Relaxed point defects in ZnIn4P4S (R3m)

Each is one defect in a periodic cell, named by the atoms that it adds and removes. Nearby atoms may have rearranged, and its site needn't be the most stable one. Unless it was free, the lattice is the bulk crystal's, which may come from another functional.

Ge in place of one P atom (GeIn28P27S7Zn7, charge +1, atomic moments summing to 1.2 μB), relaxed in r2SCAN+rVV10:
70
Lattice="-8.2254 -7.1234 0 2.0564 -10.6851 0 0 -2.3745 16.6753" pbc="T T T"
Ge -6.195 -17.797 2.193
P -4.128 -14.256 2.272
P -6.191 -10.701 2.265
P -2.063 -10.702 2.285
P -4.105 -7.087 2.266
P -0.003 -7.135 2.286
P -2.048 -3.557 2.284
In -4.129 -11.88 3.171
In -6.053 -8.37 3.224
In -2.064 -8.32 3.156
In -0.011 -4.753 3.175
In -4.122 -4.72 3.169
In -6.175 -15.374 3.258
In -0.06 -11.903 3.261
P -4.125 -11.87 5.718
P -6.182 -8.304 5.749
P -2.067 -8.303 5.706
P -4.118 -4.743 5.716
P -0.004 -4.747 5.718
P -6.174 -15.413 5.779
P -0.026 -11.877 5.78
In -4.104 -16.608 6.604
In -2.084 -13.073 6.615
In -6.175 -13.035 6.617
In -4.096 -9.504 6.592
In -0.014 -9.49 6.594
In -2.056 -5.934 6.577
In -0.01 -2.386 6.601
P -4.116 -9.492 9.139
P -0.009 -9.499 9.14
P -2.053 -5.929 9.124
P 0.001 -2.374 9.148
P -4.108 -16.619 9.152
P -6.171 -13.053 9.16
P -2.072 -13.058 9.158
In -6.168 -17.807 9.99
In -4.116 -14.252 10.018
In -6.161 -10.683 10.005
In -2.057 -10.685 10.001
In -4.094 -7.119 9.991
In -0.001 -7.13 9.987
In -2.055 -3.563 9.99
P -6.168 -17.805 12.547
P -0.002 -14.247 12.547
P -4.093 -7.114 12.544
P 0.001 -7.139 12.54
P -4.114 -14.249 12.573
P -6.163 -10.682 12.558
P -2.062 -10.685 12.561
In -6.147 -8.3 13.349
In 0.006 -4.767 13.346
In -6.165 -15.441 13.392
In -2.047 -15.437 13.395
In -4.107 -11.878 13.4
In 0.006 -11.876 13.372
In -2.045 -8.316 13.396
S 0.002 -4.795 15.849
S -6.169 -15.441 15.906
S -2.05 -15.439 15.908
S -4.108 -11.876 15.916
S 0.008 -11.881 15.886
S -6.128 -8.294 15.855
S -2.046 -8.313 15.91
Zn -8.169 -9.536 16.495
Zn -4.107 -16.63 16.625
Zn -6.165 -13.067 16.618
Zn -2.039 -13.07 16.639
Zn -4.103 -9.5 16.621
Zn 0.015 -9.514 16.641
Zn -2.045 -5.939 16.637

Ge in place of one P atom (GeIn64P63S16Zn16, charge -1), relaxed in r2SCAN+rVV10:
160
Lattice="-16.4508 0 0 -8.2254 -14.2469 0 -8.2254 4.7489 16.6753" pbc="T T T"
Zn -16.451 -14.237 0.004
Zn -20.562 -7.125 0.003
Zn -12.348 -7.131 0.005
P -22.621 -10.682 2.298
P -18.502 -10.679 2.297
P -14.402 -10.682 2.296
P -10.285 -10.685 2.297
P -20.555 -7.127 2.313
P -16.451 -7.131 2.299
P -12.349 -7.132 2.314
P -8.228 -7.126 2.306
P -18.507 -3.564 2.297
P -14.392 -3.563 2.298
P -10.285 -3.561 2.308
P -6.168 -3.56 2.307
P -16.451 0 2.296
P -12.336 0.003 2.297
P -8.227 0.013 2.313
P -4.116 -0.001 2.299
In -20.56 -11.867 3.144
In -12.347 -11.87 3.145
In -16.45 -4.755 3.144
In -14.393 -1.187 3.15
In -24.678 -11.87 3.151
In -16.454 -11.866 3.17
In -22.62 -8.307 3.157
In -18.505 -8.311 3.169
In -14.401 -8.315 3.171
In -10.285 -8.311 3.158
In -12.339 -4.753 3.158
In -20.565 -4.75 3.158
In -8.227 -4.75 3.154
In -18.509 -1.189 3.15
In -10.282 -1.186 3.158
In -6.174 -1.186 3.159
P -24.674 -11.871 5.707
P -20.554 -11.867 5.699
P -16.451 -11.87 5.729
P -12.346 -11.868 5.7
P -22.619 -8.311 5.719
P -18.503 -8.311 5.728
P -14.395 -8.314 5.729
P -10.279 -8.313 5.72
P -16.449 -4.759 5.699
P -12.337 -4.75 5.72
P -20.562 -4.746 5.719
P -8.225 -4.75 5.717
P -18.507 -1.187 5.707
P -14.392 -1.189 5.707
P -10.283 -1.189 5.72
P -6.168 -1.188 5.72
In -24.674 -9.501 6.582
In -20.563 -9.5 6.579
In -16.451 -9.498 6.591
In -12.336 -9.501 6.58
In -22.619 -5.935 6.577
In -18.506 -5.933 6.578
In -14.397 -5.936 6.58
In -10.281 -5.938 6.578
In -20.561 -2.371 6.582
In -16.451 -2.386 6.559
In -12.342 -2.375 6.582
In -8.226 -2.375 6.577
In -18.517 1.194 6.559
In -14.384 1.192 6.56
In -10.285 1.187 6.579
In -6.167 1.188 6.579
P -24.67 -9.503 9.141
P -20.564 -9.503 9.138
P -16.448 -9.498 9.149
P -12.329 -9.501 9.139
P -22.617 -5.934 9.139
P -18.506 -5.93 9.138
P -14.395 -5.932 9.139
P -10.278 -5.938 9.14
P -20.558 -2.37 9.141
P -16.45 -2.378 9.099
P -12.342 -2.375 9.141
P -8.226 -2.375 9.139
P -18.507 1.191 9.099
P -14.387 1.187 9.1
P -10.284 1.184 9.138
P -6.161 1.187 9.138
In -26.725 -10.701 10.009
In -22.618 -10.704 10.007
In -18.508 -10.688 10
In -14.388 -10.686 10
In -24.673 -7.129 9.998
In -20.559 -7.126 9.993
In -16.452 -7.12 10
In -12.341 -7.125 9.995
In -22.615 -3.556 9.998
In -18.495 -3.551 10.007
In -14.41 -3.553 10.008
In -10.287 -3.561 9.998
In -20.545 0.009 10.007
In -16.449 0 9.993
In -12.35 0.003 10.007
In -8.223 0.004 9.994
P -26.728 -10.659 12.568
P -22.615 -10.66 12.566
P -28.793 -7.123 12.556
P -24.676 -7.123 12.56
P -20.56 -7.127 12.554
P -16.451 -7.117 12.562
P -26.732 -3.563 12.561
P -22.623 -3.561 12.56
P -18.535 -3.576 12.566
P -14.377 -3.572 12.567
P -24.676 0.003 12.556
P -20.588 -0.01 12.566
Ge -16.456 -0.001 12.551
P -12.315 -0.016 12.566
P -22.612 3.559 12.562
P -10.285 3.558 12.562
In -26.742 -8.301 13.4
In -22.613 -8.306 13.4
In -18.506 -8.314 13.397
In -14.398 -8.311 13.396
In -20.571 -4.762 13.4
In -12.342 -4.756 13.399
In -24.678 -4.749 13.395
In -16.457 -4.729 13.39
In -22.63 -1.182 13.401
In -18.51 -1.187 13.419
In -14.402 -1.182 13.42
In -10.272 -1.185 13.401
In -20.543 2.368 13.391
In -16.447 2.371 13.421
In -12.353 2.361 13.39
In -8.223 2.377 13.397
S -30.848 -8.306 15.909
S -26.734 -8.301 15.915
S -22.623 -8.304 15.913
S -18.513 -8.31 15.909
S -20.575 -4.753 15.914
S -28.789 -4.749 15.913
S -24.68 -4.747 15.907
S -16.458 -4.743 15.907
S -26.73 -1.19 15.915
S -22.627 -1.189 15.915
S -18.542 -1.201 15.95
S -24.68 2.374 15.909
S -20.564 2.377 15.908
S -12.345 2.373 15.907
S -14.373 -1.201 15.951
S -16.454 2.408 15.951
Zn -28.79 -9.498 16.664
Zn -16.455 -9.497 16.663
Zn -26.735 -5.932 16.664
Zn -22.626 -5.937 16.664
Zn -18.51 -5.932 16.663
Zn -14.403 -5.928 16.664
Zn -24.678 -2.375 16.666
Zn -16.458 -2.362 16.667
Zn -22.618 1.189 16.665
Zn -18.502 1.184 16.67
Zn -14.408 1.183 16.669
Zn -10.291 1.188 16.664
Zn -12.345 4.744 16.666
